Relaxed structures from a DFT study of an N vacancy near the interface of Si3N4 on Si(001)

They can include metastable forms and reference structures, such as a clean host or a free molecule. Learned potentials proposed many of the starting structures, and made any amorphous part.

A reaction's end (H20N71Si163, charge +1), relaxed in r2SCAN:
254
Lattice="11.5491 0 0 0 11.5491 0 0.5542 0.4135 28.1478" pbc="T T T"
N 6.861 3.519 0.027
N 11.406 5.01 0.07
Si 6.573 8.939 0.05
N 6.572 10.629 0.128
H 0.107 5.977 0.239
N 4.04 3.927 0.465
N 4.168 0.213 0.574
Si 9.723 0.448 0.802
Si 9.935 4.54 0.971
Si 9.722 8.454 0.983
Si 2.479 3.456 1.14
Si 5.643 3.794 1.215
Si 2.558 11.516 1.239
Si 2.813 7.728 1.324
Si 5.656 11.409 1.415
Si 5.209 7.832 1.545
Si 9.971 2.365 2.217
Si 2.123 5.667 2.337
Si 9.77 6.377 2.369
Si 5.884 5.808 2.506
Si 9.627 10.202 2.484
Si 5.994 1.918 2.579
Si 2.163 9.639 2.578
Si 2.266 1.808 2.703
Si 5.716 9.676 2.932
Si 8.036 2.175 3.723
Si 0.182 6.065 3.697
Si 0.201 2.16 3.788
Si 7.871 6.058 3.767
Si 0.096 9.895 3.766
Si 3.962 5.783 3.883
Si 7.821 9.859 3.955
Si 4.143 1.945 4.052
Si 3.837 9.745 4.22
Si 0.175 4.124 5.109
Si 7.922 4.093 5.115
Si 0.158 7.939 5.138
Si 0.158 0.239 5.189
Si 7.887 0.287 5.22
Si 7.847 7.897 5.239
Si 4.039 3.943 5.299
Si 3.943 7.712 5.317
Si 3.996 0.138 5.487
Si 9.818 4.084 6.516
Si 9.802 0.206 6.593
Si 2.054 4.054 6.56
Si 6.011 4.055 6.558
Si 2.012 7.868 6.608
Si 5.923 7.859 6.597
Si 9.8 7.882 6.552
Si 2.004 0.226 6.681
Si 6.003 0.212 6.675
Si 9.799 2.176 7.911
Si 9.796 5.976 7.939
Si 9.794 9.8 7.942
Si 2.025 2.177 7.979
Si 5.963 2.171 7.974
Si 2.041 5.957 7.957
Si 5.955 5.956 7.959
Si 2.055 9.795 7.965
Si 5.96 9.787 7.963
Si 3.993 2.184 9.287
Si 7.894 2.18 9.309
Si 11.672 2.182 9.342
Si 3.993 5.992 9.283
Si 7.869 5.983 9.319
Si 11.697 5.968 9.335
Si 4.006 9.813 9.292
Si 7.871 9.789 9.326
Si 11.703 9.785 9.34
Si 4 0.22 10.59
Si 7.874 0.224 10.608
Si 11.7 0.212 10.622
Si 3.982 4.101 10.67
Si 7.862 4.09 10.711
Si 11.696 4.094 10.733
Si 3.997 7.893 10.686
Si 7.849 7.88 10.721
Si 11.708 7.863 10.733
Si 5.926 0.265 11.924
Si 2.088 0.244 11.954
Si 5.893 4.114 12.036
Si 9.787 11.713 11.968
Si 2.092 4.12 12.081
Si 9.779 4.1 12.085
Si 2.099 7.9 12.106
Si 5.897 7.909 12.086
Si 9.77 7.853 12.082
Si 2.133 2.148 13.345
Si 9.799 2.094 13.281
Si 5.855 2.161 13.326
Si 2.048 9.912 13.346
Si 5.931 9.936 13.307
Si 9.773 9.808 13.362
Si 5.894 5.977 13.5
Si 9.75 5.981 13.537
Si 2.122 5.99 13.558
Si 7.836 2.041 14.525
Si 11.736 2.043 14.61
Si 3.994 10.127 14.622
Si 7.836 9.779 14.68
Si 11.683 9.841 14.733
Si 3.986 2.233 14.813
Si 7.79 5.897 14.903
Si 11.711 6.035 14.891
Si 4.044 6.06 15.017
Si 7.8 11.752 15.933
Si 7.869 3.78 16.046
Si 11.622 3.911 15.996
Si 4.104 8.292 15.977
Si 7.744 7.905 16.146
Si 11.588 11.772 16.082
Si 3.892 0.372 16.238
Si 11.812 8.014 16.235
Si 4.125 3.994 16.45
H 9.588 9.797 17.172
Si 9.627 0.692 17.324
Si 9.779 3.169 17.271
Si 9.718 8.303 17.306
Si 1.912 4.052 17.385
Si 2.331 8.641 17.408
Si 5.974 11.74 17.392
Si 5.886 8.566 17.474
Si 6.219 3.252 17.65
Si 1.823 11.78 17.604
N 6.046 10.17 18.188
N 2.072 10.166 18.3
N 6.297 1.591 18.445
N 2.742 7.376 18.547
N 5.631 7.395 18.735
N 9.803 4.013 18.845
H 6.394 6.734 18.849
N 1.36 4.529 18.931
H 11.576 7.126 18.918
H 6.783 10.135 18.905
N 6.673 4.353 18.957
H 3.923 11.691 19.34
N 4.034 5.078 19.436
Si 4.174 6.82 19.411
N 11.094 9.867 19.469
Si 9.859 11.109 19.45
H 3.885 0.853 19.556
Si 1.342 7.29 19.57
Si 9.8 8.666 19.615
Si 8.244 4.067 19.68
Si 11.325 4.192 19.714
Si 1.211 10.093 19.833
Si 0.64 1.169 20.121
N 8.688 9.997 20.104
Si 6.445 1.677 20.219
Si 5.395 4.29 20.199
Si 2.51 4.869 20.292
N 10.534 0.747 20.432
N 0.496 2.825 20.544
N 7.854 2.608 20.605
N 1.607 8.676 20.58
H 9.937 1.539 20.655
N 5.138 2.693 20.714
N 1.754 6.286 20.84
H 4.01 10.2 20.904
N 1.544 11.444 20.916
N 9.316 7.713 20.992
H 6.126 8.637 21.049
N 8.428 5.026 21.097
N 10.991 4.998 21.231
N 4.156 7.149 21.185
N 6.024 0.533 21.497
H 6.547 5.791 21.607
Si 2.579 7.69 21.558
Si 8.348 9.159 21.616
N 5.809 5.1 21.664
Si 9.641 6.112 21.692
N 3.128 4.33 21.814
N 6.624 9.166 21.765
N 4.012 10.359 21.913
Si 11.286 3.422 21.995
Si 8.329 3.564 21.997
Si 4.921 1.762 22.164
Si 4.314 5.689 22.222
Si 5.725 10.542 22.304
Si 2.679 11.423 22.286
N 3.206 1.53 22.357
N 9.815 2.747 22.369
H 11.615 8.755 22.524
Si 2.545 3.058 22.836
H 11.056 11.488 22.806
N 11.33 7.94 23.056
N 2.433 8.053 23.14
N 0.854 2.978 23.168
N 8.983 9.497 23.233
N 9.332 6.371 23.424
N 8.021 3.77 23.702
N 8.247 0.91 23.849
N 5.468 2.008 23.816
Si 9.842 8.048 23.845
N 10.917 11.473 23.817
Si 9.133 2.375 23.896
N 4.242 5.917 23.918
N 2.133 10.803 23.855
Si 1.122 7.4 23.952
N 6.076 10.797 24.009
N 1.381 5.754 24.069
Si 9.25 11.044 24.181
H 4.469 7.896 24.252
Si 6.614 0.855 24.449
N 3.1 3.496 24.373
Si 2.695 9.209 24.357
H 0.619 5.236 24.5
Si 8.417 5.288 24.483
Si 2.844 5.173 24.741
N 4.33 8.789 24.714
Si 12.013 2.715 24.812
Si 0.816 11.506 24.794
N 7.07 6.269 24.881
Si 5.521 5.611 25.022
N 10.31 2.479 25.055
Si 4.489 2.767 25.072
Si 5.585 9.743 25.299
N 1.42 8.395 25.352
N 1.313 1.461 25.524
N 10.114 8.37 25.565
N 5.255 4.112 25.791
N 11.973 4.061 25.869
N 8.825 10.813 25.857
N 9.133 4.839 26.012
N 6.597 0.99 26.188
Si 10.338 3.688 26.242
N 11.902 10.687 26.165
N 3.941 1.705 26.311
N 7.001 8.817 26.282
Si 11.679 9.009 26.285
Si 6.793 7.053 26.442
Si 8.834 9.202 26.362
N 2.829 5.32 26.476
N 4.772 10.557 26.528
N 5.217 6.494 26.565
Si 2.321 1.697 26.937
Si 5.055 0.613 27.003
H 4.07 10.012 27.012
Si 8.022 11.921 27.034
Si 1.428 4.556 27.142
Si 4.455 5.044 27.068
H 10.325 3.23 27.628
Si 8.598 5.055 27.68
N 7.819 6.562 27.682
Si 12.012 11.057 27.841
N 9.057 1.32 27.888
N 2.068 3.166 27.926
H 2.99 8.332 28.041
N 11.616 9.226 28.049
N 2.05 11.87 27.996
H 7.746 2.962 28.121
H 8.406 7.292 28.076
N 8.853 8.986 28.071

A reaction's end (H20N71Si163, charge +1), relaxed in r2SCAN:
254
Lattice="11.5491 0 0 0 11.5491 0 0.5542 0.4135 28.1478" pbc="T T T"
N 6.857 3.531 0.018
Si 6.567 8.953 0.047
N 11.398 5.025 0.076
N 6.562 10.641 0.12
H 0.104 5.991 0.249
N 4.037 3.933 0.46
N 4.164 0.227 0.571
Si 9.72 0.455 0.792
Si 9.927 4.557 0.977
Si 9.719 8.461 0.976
Si 2.479 3.461 1.14
Si 5.641 3.8 1.208
Si 2.557 11.521 1.237
Si 2.822 7.73 1.319
Si 5.654 11.42 1.409
Si 5.216 7.838 1.545
Si 9.977 2.37 2.208
Si 2.132 5.67 2.334
Si 9.776 6.39 2.373
Si 5.892 5.812 2.5
Si 9.637 10.208 2.478
Si 6.002 1.924 2.57
Si 2.175 9.64 2.572
Si 2.277 1.809 2.7
Si 5.727 9.684 2.925
Si 8.048 2.171 3.712
Si 0.196 6.067 3.691
Si 0.213 2.158 3.777
Si 7.88 6.057 3.763
Si 0.11 9.893 3.757
Si 3.975 5.781 3.879
Si 7.835 9.857 3.947
Si 4.158 1.942 4.046
Si 3.851 9.743 4.215
Si 0.202 4.12 5.095
Si 7.945 4.088 5.104
Si 0.184 7.938 5.131
Si 0.182 0.236 5.179
Si 7.909 0.283 5.212
Si 7.868 7.895 5.231
Si 4.064 3.939 5.292
Si 3.967 7.71 5.311
Si 4.02 0.135 5.481
Si 6.039 4.047 6.548
Si 9.85 4.071 6.496
Si 9.827 7.875 6.539
Si 9.829 0.197 6.58
Si 2.082 4.046 6.551
Si 2.039 7.862 6.603
Si 5.95 7.855 6.59
Si 2.029 0.219 6.673
Si 6.03 0.206 6.667
Si 9.838 2.167 7.896
Si 2.08 5.947 7.947
Si 5.996 5.948 7.947
Si 9.842 5.96 7.911
Si 9.831 9.791 7.928
Si 2.062 2.169 7.971
Si 6.001 2.164 7.964
Si 2.09 9.787 7.958
Si 5.996 9.78 7.956
Si 4.034 2.174 9.277
Si 7.938 2.169 9.293
Si 11.71 2.169 9.331
Si 0.186 5.95 9.318
Si 4.038 5.978 9.272
Si 7.926 5.962 9.288
Si 0.19 9.773 9.33
Si 4.044 9.802 9.284
Si 7.914 9.777 9.314
Si 4.048 0.208 10.58
Si 7.929 0.215 10.592
Si 11.743 0.199 10.612
Si 4.034 4.088 10.661
Si 7.916 4.08 10.691
Si 11.741 4.08 10.721
Si 7.923 7.85 10.686
Si 11.753 7.843 10.714
Si 4.052 7.877 10.673
Si 2.134 0.23 11.939
Si 5.984 0.243 11.904
Si 5.955 4.092 12.02
Si 5.984 7.854 12.037
Si 9.836 11.707 11.965
Si 2.142 4.106 12.066
Si 9.826 4.091 12.073
Si 9.828 7.844 12.077
Si 2.144 7.874 12.08
Si 6.073 9.872 13.229
Si 2.182 2.136 13.329
Si 5.927 2.14 13.309
Si 9.848 2.091 13.278
Si 2.113 9.884 13.312
Si 9.853 9.803 13.362
Si 5.947 5.949 13.491
Si 2.166 5.971 13.545
Si 9.796 5.969 13.529
Si 7.896 2.015 14.539
Si 4.135 9.988 14.475
Si 11.788 2.066 14.603
Si 7.924 9.771 14.688
Si 11.765 9.864 14.733
Si 4.049 2.199 14.774
Si 7.838 5.878 14.9
Si 11.756 6.037 14.881
Si 4.086 6.015 15.005
Si 11.641 3.927 16.005
Si 4.157 8.25 15.956
Si 7.963 11.739 15.976
Si 4.155 11.757 16.004
Si 11.739 0.26 16.089
Si 7.884 3.76 16.051
Si 7.798 7.887 16.141
Si 11.854 8.023 16.217
Si 4.135 3.949 16.448
H 9.633 9.807 17.163
Si 9.795 3.182 17.285
Si 9.766 8.314 17.3
Si 2.217 11.655 17.296
Si 9.78 0.717 17.394
Si 1.916 4.066 17.413
Si 2.371 8.631 17.38
Si 6.1 11.697 17.371
Si 5.93 8.537 17.463
Si 6.213 3.232 17.647
H 2.418 1.303 18.19
N 6.1 10.138 18.178
N 2.129 10.183 18.256
N 6.282 1.565 18.442
N 2.761 7.364 18.517
N 5.649 7.374 18.727
H 0.402 0.906 18.907
N 9.774 4.028 18.856
H 6.411 6.716 18.867
H 11.595 7.16 18.883
H 6.828 10.085 18.906
N 6.651 4.335 18.955
N 1.341 4.47 18.974
N 4.013 5.08 19.433
Si 4.184 6.817 19.402
Si 1.357 7.327 19.539
N 11.085 9.916 19.506
Si 9.805 8.683 19.607
Si 9.822 11.137 19.583
Si 8.217 4.067 19.697
Si 11.282 4.175 19.746
Si 1.224 10.155 19.784
N 8.639 9.967 20.07
Si 6.406 1.676 20.219
Si 5.363 4.278 20.191
Si 2.49 4.894 20.297
Si 11.9 1.125 20.378
N 1.648 8.726 20.517
N 7.804 2.625 20.64
N 11.898 2.801 20.609
N 5.087 2.683 20.695
N 10.326 0.596 20.846
N 1.744 6.327 20.818
H 3.994 10.281 20.867
N 1.515 11.485 20.911
N 9.298 7.724 20.982
N 8.393 5.047 21.104
H 6.091 8.639 21.054
H 9.719 1.348 21.169
N 10.965 5.037 21.242
N 4.155 7.154 21.175
N 5.986 0.536 21.493
Si 2.583 7.734 21.529
H 6.515 5.775 21.598
Si 8.318 9.157 21.605
N 5.778 5.083 21.662
Si 9.613 6.134 21.69
N 3.086 4.348 21.819
N 6.593 9.172 21.764
N 3.977 10.382 21.884
Si 11.226 3.482 22.044
Si 8.258 3.603 22.029
Si 4.879 1.768 22.158
Si 4.289 5.695 22.221
Si 5.692 10.548 22.3
Si 2.645 11.443 22.281
N 3.169 1.547 22.375
N 9.753 2.821 22.424
H 11.591 8.777 22.509
Si 2.506 3.075 22.846
H 11.008 11.491 22.817
N 11.309 7.96 23.04
N 2.412 8.078 23.114
N 0.813 3.003 23.19
N 8.959 9.517 23.22
N 9.307 6.394 23.423
N 7.95 3.806 23.74
N 5.441 2.019 23.808
Si 9.823 8.072 23.834
N 10.895 11.487 23.832
N 8.22 0.935 23.851
Si 9.076 2.418 23.937
N 4.221 5.934 23.915
Si 1.105 7.416 23.928
N 2.112 10.818 23.851
N 6.049 10.809 24.003
N 1.361 5.771 24.068
H 4.449 7.908 24.245
Si 9.227 11.066 24.177
Si 2.673 9.223 24.345
Si 6.586 0.868 24.443
N 3.077 3.515 24.375
H 0.601 5.262 24.516
Si 8.391 5.324 24.494
Si 2.824 5.191 24.743
N 4.309 8.805 24.701
Si 11.976 2.726 24.832
Si 0.798 11.518 24.796
N 7.046 6.305 24.886
Si 5.502 5.632 25.021
N 10.27 2.501 25.082
Si 4.468 2.784 25.067
N 1.404 8.404 25.333
Si 5.563 9.757 25.296
N 1.289 1.474 25.531
N 10.099 8.388 25.555
N 5.238 4.13 25.785
N 11.953 4.077 25.882
N 8.805 10.828 25.851
N 9.122 4.884 26.018
N 6.579 1.004 26.183
N 11.899 10.692 26.166
N 3.925 1.72 26.308
Si 10.315 3.722 26.255
N 6.984 8.836 26.285
Si 11.668 9.016 26.276
Si 6.768 7.074 26.45
Si 8.822 9.218 26.357
N 2.813 5.333 26.478
N 4.75 10.572 26.524
N 5.194 6.51 26.567
Si 2.306 1.709 26.939
Si 5.04 0.627 26.999
H 4.048 10.029 27.01
Si 8.008 11.935 27.027
Si 1.416 4.568 27.149
Si 4.44 5.056 27.067
H 10.287 3.262 27.64
Si 8.585 5.083 27.686
N 7.793 6.582 27.692
Si 12.008 11.06 27.84
N 9.048 1.327 27.887
N 2.057 3.177 27.93
H 2.998 8.333 28.036
N 11.614 9.226 28.042
N 2.044 11.878 27.997
H 7.749 2.976 28.11
H 8.383 7.312 28.079
N 8.848 9 28.066

A reaction's end (H20N71Si163, charge +1), relaxed in HSE06:
254
Lattice="11.5491 0 0 0 11.5491 0 0.5542 0.4135 28.1478" pbc="T T T"
N 6.867 3.518 0.035
Si 6.566 8.931 0.038
N 11.416 4.988 0.086
N 6.56 10.619 0.124
H 0.093 5.965 0.227
N 4.046 3.933 0.467
N 4.163 0.21 0.574
Si 9.714 0.44 0.805
Si 9.937 4.529 0.973
Si 9.718 8.456 0.975
Si 2.489 3.457 1.139
Si 5.647 3.795 1.215
Si 2.555 11.515 1.238
Si 2.82 7.726 1.347
Si 5.649 11.401 1.413
Si 5.213 7.83 1.558
Si 9.966 2.358 2.217
Si 2.126 5.661 2.342
Si 9.774 6.374 2.364
Si 5.888 5.805 2.511
Si 9.627 10.198 2.485
Si 5.99 1.913 2.576
Si 2.167 9.642 2.586
Si 2.268 1.807 2.703
Si 5.715 9.675 2.937
Si 8.033 2.171 3.723
Si 0.184 6.062 3.697
Si 0.2 2.159 3.786
Si 7.876 6.057 3.769
Si 0.097 9.893 3.768
Si 3.964 5.782 3.885
Si 7.822 9.858 3.958
Si 4.144 1.944 4.054
Si 3.839 9.749 4.227
Si 0.174 4.123 5.109
Si 7.923 4.091 5.116
Si 0.16 7.937 5.138
Si 0.158 0.239 5.189
Si 7.887 0.286 5.222
Si 7.849 7.896 5.24
Si 4.04 3.943 5.301
Si 3.944 7.711 5.317
Si 3.997 0.141 5.493
Si 9.818 4.083 6.518
Si 9.802 0.206 6.594
Si 2.053 4.054 6.561
Si 6.012 4.055 6.559
Si 2.013 7.868 6.609
Si 5.924 7.86 6.597
Si 9.802 7.881 6.553
Si 2.002 0.228 6.683
Si 6.005 0.213 6.678
Si 9.798 2.175 7.913
Si 9.796 5.976 7.94
Si 9.795 9.8 7.942
Si 2.024 2.179 7.981
Si 5.964 2.172 7.976
Si 2.04 5.958 7.957
Si 5.956 5.957 7.96
Si 2.055 9.796 7.965
Si 5.96 9.787 7.964
Si 3.993 2.185 9.287
Si 7.894 2.181 9.312
Si 11.671 2.183 9.344
Si 3.994 5.993 9.284
Si 7.869 5.984 9.321
Si 11.696 5.969 9.336
Si 4.006 9.814 9.293
Si 7.871 9.79 9.327
Si 11.703 9.786 9.341
Si 4 0.221 10.591
Si 7.873 0.225 10.61
Si 11.7 0.213 10.623
Si 3.982 4.103 10.671
Si 7.861 4.091 10.714
Si 11.695 4.096 10.734
Si 3.996 7.894 10.687
Si 7.847 7.882 10.723
Si 11.707 7.865 10.735
Si 5.925 0.266 11.926
Si 2.087 0.245 11.954
Si 5.892 4.114 12.039
Si 9.786 11.716 11.97
Si 2.092 4.122 12.081
Si 9.779 4.103 12.086
Si 2.099 7.901 12.107
Si 5.896 7.912 12.088
Si 9.768 7.856 12.083
Si 9.8 2.097 13.282
Si 2.133 2.15 13.345
Si 5.853 2.161 13.329
Si 2.046 9.914 13.347
Si 5.928 9.939 13.312
Si 9.77 9.812 13.364
Si 5.894 5.98 13.501
Si 9.747 5.984 13.537
Si 2.121 5.991 13.558
Si 7.836 2.045 14.525
Si 11.737 2.046 14.612
Si 3.989 10.133 14.625
Si 7.833 9.784 14.684
Si 11.681 9.844 14.733
Si 3.982 2.232 14.816
Si 7.789 5.901 14.906
Si 11.708 6.039 14.89
Si 4.044 6.06 15.015
Si 7.797 11.758 15.935
Si 7.865 3.781 16.048
Si 11.614 3.915 15.994
Si 4.099 8.293 15.974
Si 7.744 7.911 16.148
Si 11.589 11.775 16.081
Si 3.884 0.375 16.249
Si 11.808 8.019 16.233
Si 4.131 3.997 16.445
H 9.593 9.82 17.166
Si 9.629 0.693 17.32
Si 9.776 3.166 17.272
Si 9.719 8.323 17.305
Si 1.91 4.083 17.382
Si 2.326 8.638 17.405
Si 5.971 11.744 17.394
Si 5.879 8.569 17.47
Si 1.814 11.774 17.617
Si 6.217 3.248 17.655
N 6.053 10.171 18.177
N 2.07 10.159 18.295
N 6.293 1.595 18.448
N 2.734 7.37 18.541
N 5.615 7.397 18.727
N 9.8 4.007 18.844
H 6.38 6.742 18.848
N 1.356 4.532 18.927
H 11.573 7.138 18.904
H 6.792 10.135 18.888
N 6.669 4.349 18.958
H 3.921 11.676 19.314
N 4.029 5.075 19.431
Si 4.164 6.817 19.409
Si 9.875 11.104 19.441
H 3.899 0.84 19.532
N 11.105 9.862 19.46
Si 1.339 7.289 19.564
Si 9.81 8.667 19.617
Si 8.24 4.065 19.68
Si 11.322 4.186 19.712
Si 1.219 10.091 19.829
Si 0.657 1.164 20.104
N 8.707 9.997 20.104
Si 6.44 1.687 20.222
Si 5.39 4.289 20.2
Si 2.506 4.872 20.29
N 10.555 0.746 20.411
N 0.503 2.821 20.537
N 7.85 2.615 20.607
N 1.609 8.671 20.575
H 9.962 1.53 20.663
N 5.133 2.694 20.719
N 1.747 6.285 20.836
H 4.012 10.198 20.917
N 1.561 11.444 20.904
N 9.323 7.716 20.993
H 6.137 8.652 21.05
N 8.429 5.027 21.096
N 10.987 4.988 21.228
N 4.148 7.142 21.18
N 6.025 0.543 21.501
H 6.548 5.783 21.603
Si 2.573 7.683 21.555
Si 8.359 9.165 21.614
N 5.804 5.102 21.658
Si 9.642 6.112 21.694
N 3.127 4.332 21.809
N 6.636 9.185 21.758
N 4.02 10.368 21.921
Si 11.288 3.413 21.988
Si 8.338 3.565 21.994
Si 4.921 1.762 22.169
Si 4.309 5.684 22.216
Si 5.732 10.552 22.308
Si 2.682 11.428 22.284
N 3.207 1.533 22.358
N 9.816 2.735 22.36
H 11.618 8.725 22.51
Si 2.545 3.061 22.833
H 11.046 11.502 22.814
N 11.329 7.923 23.055
N 2.43 8.054 23.137
N 0.856 2.984 23.164
N 8.992 9.501 23.23
N 9.324 6.376 23.423
N 8.036 3.771 23.697
N 5.468 2.004 23.821
Si 9.842 8.05 23.839
N 2.125 10.809 23.847
N 10.911 11.484 23.822
N 8.249 0.912 23.86
Si 9.142 2.374 23.894
N 4.243 5.913 23.913
Si 1.124 7.398 23.956
N 6.083 10.796 24.012
N 1.39 5.755 24.083
Si 9.249 11.045 24.188
H 4.454 7.9 24.261
Si 2.687 9.218 24.348
N 3.098 3.491 24.372
Si 6.615 0.853 24.455
H 0.633 5.238 24.521
Si 8.421 5.286 24.483
Si 2.852 5.168 24.745
N 4.321 8.799 24.712
Si 12.023 2.722 24.81
Si 0.813 11.514 24.791
N 7.069 6.257 24.887
N 10.32 2.494 25.047
Si 5.517 5.608 25.02
Si 4.486 2.759 25.074
N 1.413 8.407 25.342
Si 5.583 9.744 25.299
N 1.315 1.464 25.524
N 10.111 8.377 25.558
N 5.245 4.11 25.788
N 11.98 4.063 25.873
N 8.816 10.809 25.858
N 9.138 4.843 26.013
N 6.594 0.986 26.192
Si 10.343 3.692 26.242
N 11.9 10.695 26.162
N 3.942 1.696 26.312
N 6.998 8.811 26.282
Si 11.671 9.02 26.275
Si 6.792 7.044 26.442
Si 8.83 9.2 26.36
N 2.832 5.315 26.48
N 4.776 10.55 26.533
N 5.216 6.487 26.558
Si 2.324 1.693 26.939
Si 5.056 0.605 27.006
H 4.066 10.009 27.005
Si 8.015 11.914 27.038
Si 1.435 4.547 27.148
Si 4.455 5.039 27.068
H 10.316 3.218 27.626
Si 8.599 5.054 27.679
N 7.816 6.559 27.685
Si 12.004 11.06 27.839
N 9.049 1.308 27.897
N 2.081 3.162 27.929
N 11.605 9.235 28.038
N 2.042 11.871 28
H 7.752 2.962 28.129
H 8.402 7.292 28.07
H 2.998 8.329 28.064
N 8.846 8.98 28.067
